Relaxed structures from a DFT study of the reaction C2H5* → H* + C2H4(g) (β-hydride elimination; the group's β H atom goes to the C atom that bore the alkyl) at two neighbouring atoms of a step's edge (C-C2H5 and C-H) on otherwise H-covered 4H-SiC(0001) with bilayer steps

They can include metastable forms and reference structures, such as a clean host or a free molecule. Learned potentials proposed many of the starting structures, and made any amorphous part.

A slab (C82H68Si80), relaxed in r2SCAN+rVV10 with the first 96 atoms held:
230
Lattice="12.2996 0 0 0 21.3035 0 0 0 22.5" pbc="T T F"
H 0 1.775 6
H 3.075 1.775 6
H 6.15 1.775 6
H 9.225 1.775 6
H 1.537 4.438 6
H 4.612 4.438 6
H 7.687 4.438 6
H 10.762 4.438 6
H 0 7.101 6
H 3.075 7.101 6
H 6.15 7.101 6
H 9.225 7.101 6
H 1.537 9.764 6
H 4.612 9.764 6
H 7.687 9.764 6
H 10.762 9.764 6
H 0 12.427 6
H 3.075 12.427 6
H 6.15 12.427 6
H 9.225 12.427 6
H 1.537 15.09 6
H 4.612 15.09 6
H 7.687 15.09 6
H 10.762 15.09 6
H 0 17.753 6
H 3.075 17.753 6
H 6.15 17.753 6
H 9.225 17.753 6
H 1.537 20.416 6
H 4.612 20.416 6
H 7.687 20.416 6
H 10.762 20.416 6
C 0 1.775 7.08
C 3.075 1.775 7.08
C 6.15 1.775 7.08
C 9.225 1.775 7.08
C 1.537 4.438 7.08
C 4.612 4.438 7.08
C 7.687 4.438 7.08
C 10.762 4.438 7.08
C 0 7.101 7.08
C 3.075 7.101 7.08
C 6.15 7.101 7.08
C 9.225 7.101 7.08
C 1.537 9.764 7.08
C 4.612 9.764 7.08
C 7.687 9.764 7.08
C 10.762 9.764 7.08
C 0 12.427 7.08
C 3.075 12.427 7.08
C 6.15 12.427 7.08
C 9.225 12.427 7.08
C 1.537 15.09 7.08
C 4.612 15.09 7.08
C 7.687 15.09 7.08
C 10.762 15.09 7.08
C 0 17.753 7.08
C 3.075 17.753 7.08
C 6.15 17.753 7.08
C 9.225 17.753 7.08
C 1.537 20.416 7.08
C 4.612 20.416 7.08
C 7.687 20.416 7.08
C 10.762 20.416 7.08
Si 0 0 7.707
Si 3.075 0 7.707
Si 6.15 0 7.707
Si 9.225 0 7.707
Si 1.537 2.663 7.707
Si 4.612 2.663 7.707
Si 7.687 2.663 7.707
Si 10.762 2.663 7.707
Si 0 5.326 7.707
Si 3.075 5.326 7.707
Si 6.15 5.326 7.707
Si 9.225 5.326 7.707
Si 1.537 7.989 7.707
Si 4.612 7.989 7.707
Si 7.687 7.989 7.707
Si 10.762 7.989 7.707
Si 0 10.652 7.707
Si 3.075 10.652 7.707
Si 6.15 10.652 7.707
Si 9.225 10.652 7.707
Si 1.537 13.315 7.707
Si 4.612 13.315 7.707
Si 7.687 13.315 7.707
Si 10.762 13.315 7.707
Si 0 15.978 7.707
Si 3.075 15.978 7.707
Si 6.15 15.978 7.707
Si 9.225 15.978 7.707
Si 1.537 18.641 7.707
Si 4.612 18.641 7.707
Si 7.687 18.641 7.707
Si 10.762 18.641 7.707
C 0 0.004 9.546
C 3.075 0.003 9.546
C 6.15 0.004 9.546
C 9.224 0.004 9.546
C 1.537 2.646 9.578
C 4.612 2.645 9.578
C 7.687 2.647 9.578
C 10.762 2.647 9.578
C -0.001 5.294 9.6
C 3.075 5.294 9.599
C 6.148 5.293 9.596
C 9.224 5.295 9.601
C 1.537 7.965 9.602
C 4.61 7.983 9.622
C 7.686 7.967 9.601
C 10.761 7.966 9.603
C 0.001 10.643 9.61
C 9.224 10.643 9.61
C 3.075 10.651 9.626
C 6.148 10.651 9.626
C 1.527 13.329 9.577
C 4.616 13.322 9.601
C 7.702 13.33 9.576
C 10.764 13.32 9.596
C 3.075 15.994 9.601
C 6.151 15.995 9.6
C 9.227 15.997 9.6
C 12.298 15.997 9.6
C 1.537 18.676 9.649
C 4.613 18.675 9.649
C 7.688 18.676 9.649
C 10.762 18.677 9.649
Si -0.001 1.753 10.172
Si 3.074 1.753 10.171
Si 6.149 1.753 10.171
Si 9.224 1.754 10.172
Si 1.537 4.397 10.228
Si 4.612 4.396 10.227
Si 7.686 4.398 10.227
Si 10.761 4.398 10.23
Si -0.001 7.062 10.233
Si 3.074 7.062 10.233
Si 6.147 7.062 10.227
Si 9.223 7.064 10.233
Si 1.538 9.74 10.247
Si 7.686 9.742 10.249
Si 10.762 9.743 10.244
Si 0.002 12.429 10.202
Si 3.056 12.447 10.195
Si 6.175 12.446 10.191
Si 9.226 12.429 10.202
Si 1.535 15.101 10.209
Si 4.614 15.102 10.215
Si 7.692 15.102 10.208
Si 10.763 15.101 10.214
Si -0.001 17.772 10.244
Si 3.075 17.771 10.244
Si 6.151 17.772 10.244
Si 9.226 17.773 10.244
Si 4.61 9.764 10.308
Si 1.537 20.494 10.256
Si 4.612 20.494 10.256
Si 7.687 20.494 10.256
Si 10.762 20.495 10.256
H 0.014 12.467 11.694
H 9.213 12.468 11.694
H 2.966 12.559 11.667
H 6.29 12.55 11.668
H 1.534 15.083 11.699
H 4.614 15.095 11.707
H 7.691 15.082 11.699
H 10.763 15.094 11.704
H 0 17.736 11.736
H 3.075 17.735 11.736
H 6.151 17.736 11.736
H 9.225 17.737 11.736
C 3.074 1.58 12.047
C 6.149 1.581 12.047
C 9.224 1.582 12.048
C 12.298 1.58 12.047
C 1.534 4.281 12.115
C 4.611 4.281 12.114
C 7.686 4.285 12.114
C 10.76 4.286 12.116
C 3.068 6.963 12.116
C 6.146 6.969 12.101
C 9.222 6.986 12.121
C 12.296 6.98 12.12
C 1.539 9.611 12.12
C 7.684 9.621 12.123
C 10.763 9.629 12.119
C 4.609 9.661 12.235
Si 1.536 0.513 12.346
Si 4.612 0.513 12.346
Si 7.687 0.513 12.346
Si 10.761 0.513 12.345
H 1.523 10.623 12.548
H 7.673 10.636 12.543
H 10.766 10.642 12.547
H 4.853 11.841 12.488
Si 3.073 3.354 12.717
Si 6.149 3.355 12.717
Si 9.223 3.357 12.718
Si 12.296 3.355 12.718
Si 1.531 6.067 12.733
Si 4.612 6.069 12.726
Si 7.684 6.075 12.728
Si 10.758 6.077 12.734
Si 12.298 8.755 12.749
Si 3.067 8.72 12.761
Si 6.158 8.726 12.759
Si 9.225 8.763 12.751
C 4.472 11.002 13.06
H 3.411 11.229 13.196
H 1.536 21.194 13.696
H 4.612 21.195 13.697
H 7.687 21.195 13.697
H 10.761 21.194 13.696
H 3.073 3.345 14.208
H 6.15 3.346 14.208
H 9.221 3.346 14.208
H 12.297 3.344 14.208
H 1.533 6.077 14.224
H 4.619 6.09 14.218
H 7.674 6.087 14.219
H 10.758 6.085 14.225
H 6.233 8.612 14.239
H 9.23 8.768 14.242
H 12.297 8.761 14.24
H 3.019 8.708 14.252
H 6.207 11.012 14.404
C 5.117 11.061 14.443
H 4.853 12.012 14.909
H 4.771 10.259 15.096

A slab (C80H64Si80), relaxed in r2SCAN+rVV10 with the first 96 atoms held:
224
Lattice="12.2996 0 0 0 21.3035 0 0 0 22.5" pbc="T T F"
H 0 1.775 6
H 3.075 1.775 6
H 6.15 1.775 6
H 9.225 1.775 6
H 1.537 4.438 6
H 4.612 4.438 6
H 7.687 4.438 6
H 10.762 4.438 6
H 0 7.101 6
H 3.075 7.101 6
H 6.15 7.101 6
H 9.225 7.101 6
H 1.537 9.764 6
H 4.612 9.764 6
H 7.687 9.764 6
H 10.762 9.764 6
H 0 12.427 6
H 3.075 12.427 6
H 6.15 12.427 6
H 9.225 12.427 6
H 1.537 15.09 6
H 4.612 15.09 6
H 7.687 15.09 6
H 10.762 15.09 6
H 0 17.753 6
H 3.075 17.753 6
H 6.15 17.753 6
H 9.225 17.753 6
H 1.537 20.416 6
H 4.612 20.416 6
H 7.687 20.416 6
H 10.762 20.416 6
C 0 1.775 7.08
C 3.075 1.775 7.08
C 6.15 1.775 7.08
C 9.225 1.775 7.08
C 1.537 4.438 7.08
C 4.612 4.438 7.08
C 7.687 4.438 7.08
C 10.762 4.438 7.08
C 0 7.101 7.08
C 3.075 7.101 7.08
C 6.15 7.101 7.08
C 9.225 7.101 7.08
C 1.537 9.764 7.08
C 4.612 9.764 7.08
C 7.687 9.764 7.08
C 10.762 9.764 7.08
C 0 12.427 7.08
C 3.075 12.427 7.08
C 6.15 12.427 7.08
C 9.225 12.427 7.08
C 1.537 15.09 7.08
C 4.612 15.09 7.08
C 7.687 15.09 7.08
C 10.762 15.09 7.08
C 0 17.753 7.08
C 3.075 17.753 7.08
C 6.15 17.753 7.08
C 9.225 17.753 7.08
C 1.537 20.416 7.08
C 4.612 20.416 7.08
C 7.687 20.416 7.08
C 10.762 20.416 7.08
Si 0 0 7.707
Si 3.075 0 7.707
Si 6.15 0 7.707
Si 9.225 0 7.707
Si 1.537 2.663 7.707
Si 4.612 2.663 7.707
Si 7.687 2.663 7.707
Si 10.762 2.663 7.707
Si 0 5.326 7.707
Si 3.075 5.326 7.707
Si 6.15 5.326 7.707
Si 9.225 5.326 7.707
Si 1.537 7.989 7.707
Si 4.612 7.989 7.707
Si 7.687 7.989 7.707
Si 10.762 7.989 7.707
Si 0 10.652 7.707
Si 3.075 10.652 7.707
Si 6.15 10.652 7.707
Si 9.225 10.652 7.707
Si 1.537 13.315 7.707
Si 4.612 13.315 7.707
Si 7.687 13.315 7.707
Si 10.762 13.315 7.707
Si 0 15.978 7.707
Si 3.075 15.978 7.707
Si 6.15 15.978 7.707
Si 9.225 15.978 7.707
Si 1.537 18.641 7.707
Si 4.612 18.641 7.707
Si 7.687 18.641 7.707
Si 10.762 18.641 7.707
C 0 0.007 9.546
C 3.075 0.006 9.546
C 6.15 0.007 9.546
C 9.225 0.006 9.546
C 1.538 2.65 9.578
C 4.612 2.65 9.578
C 7.687 2.65 9.578
C 10.762 2.65 9.578
C 0 5.297 9.601
C 3.075 5.298 9.601
C 6.15 5.297 9.601
C 9.225 5.297 9.601
C 1.537 7.969 9.602
C 4.612 7.969 9.602
C 7.687 7.969 9.603
C 10.762 7.969 9.603
C 0 10.644 9.609
C 3.075 10.645 9.609
C 6.15 10.644 9.609
C 9.225 10.644 9.609
C 1.538 13.321 9.595
C 4.612 13.321 9.595
C 7.687 13.321 9.595
C 10.762 13.321 9.595
C 0 15.994 9.6
C 3.075 15.995 9.6
C 6.15 15.994 9.6
C 9.225 15.995 9.6
C 1.538 18.677 9.65
C 4.612 18.677 9.65
C 7.687 18.677 9.649
C 10.762 18.677 9.65
Si 0 1.757 10.172
Si 3.075 1.757 10.172
Si 6.15 1.757 10.172
Si 9.225 1.757 10.172
Si 1.537 4.401 10.23
Si 4.612 4.401 10.23
Si 7.687 4.401 10.23
Si 10.762 4.401 10.23
Si 0 7.067 10.234
Si 3.075 7.067 10.234
Si 6.15 7.067 10.234
Si 9.225 7.067 10.234
Si 1.537 9.745 10.244
Si 4.612 9.745 10.244
Si 7.687 9.744 10.244
Si 10.762 9.745 10.244
Si 0 12.428 10.206
Si 3.075 12.428 10.206
Si 6.15 12.428 10.206
Si 9.225 12.428 10.206
Si 1.538 15.1 10.214
Si 4.612 15.101 10.214
Si 7.687 15.1 10.214
Si 10.762 15.1 10.214
Si 0 17.772 10.245
Si 3.075 17.772 10.245
Si 6.15 17.772 10.245
Si 9.225 17.772 10.244
Si 1.538 20.497 10.258
Si 4.612 20.497 10.258
Si 7.687 20.497 10.258
Si 10.762 20.497 10.257
H 0 12.463 11.698
H 3.075 12.463 11.698
H 6.15 12.463 11.698
H 9.225 12.463 11.698
H 1.537 15.092 11.704
H 4.613 15.093 11.704
H 7.687 15.093 11.704
H 10.762 15.093 11.704
H 0 17.735 11.736
H 3.075 17.735 11.736
H 6.15 17.735 11.736
H 9.224 17.735 11.736
C 0 1.589 12.048
C 3.075 1.589 12.048
C 6.15 1.589 12.048
C 9.225 1.589 12.048
C 1.537 4.295 12.117
C 4.612 4.295 12.117
C 7.687 4.295 12.117
C 10.762 4.295 12.117
C 0 6.993 12.121
C 3.075 6.993 12.121
C 6.15 6.993 12.121
C 9.225 6.993 12.121
C 1.538 9.636 12.119
C 4.612 9.637 12.119
C 7.687 9.637 12.119
C 10.762 9.637 12.119
Si 1.537 0.521 12.347
Si 4.612 0.521 12.347
Si 7.687 0.521 12.347
Si 10.762 0.52 12.347
H 1.538 10.651 12.542
H 4.612 10.651 12.541
H 7.687 10.651 12.542
H 10.762 10.651 12.542
Si 0 3.365 12.719
Si 3.075 3.365 12.719
Si 6.15 3.365 12.719
Si 9.225 3.365 12.719
Si 1.537 6.087 12.734
Si 4.612 6.087 12.734
Si 7.687 6.087 12.734
Si 10.762 6.087 12.734
Si 0 8.771 12.75
Si 3.075 8.77 12.75
Si 6.15 8.77 12.75
Si 9.225 8.771 12.75
H 1.537 21.204 13.699
H 4.612 21.204 13.698
H 7.687 21.204 13.699
H 10.762 21.203 13.698
H 0 3.352 14.209
H 3.075 3.352 14.209
H 6.15 3.352 14.209
H 9.224 3.352 14.209
H 1.538 6.095 14.226
H 4.613 6.094 14.226
H 7.687 6.095 14.225
H 10.762 6.094 14.226
H 0 8.774 14.24
H 3.075 8.773 14.24
H 6.15 8.774 14.24
H 9.225 8.774 14.24
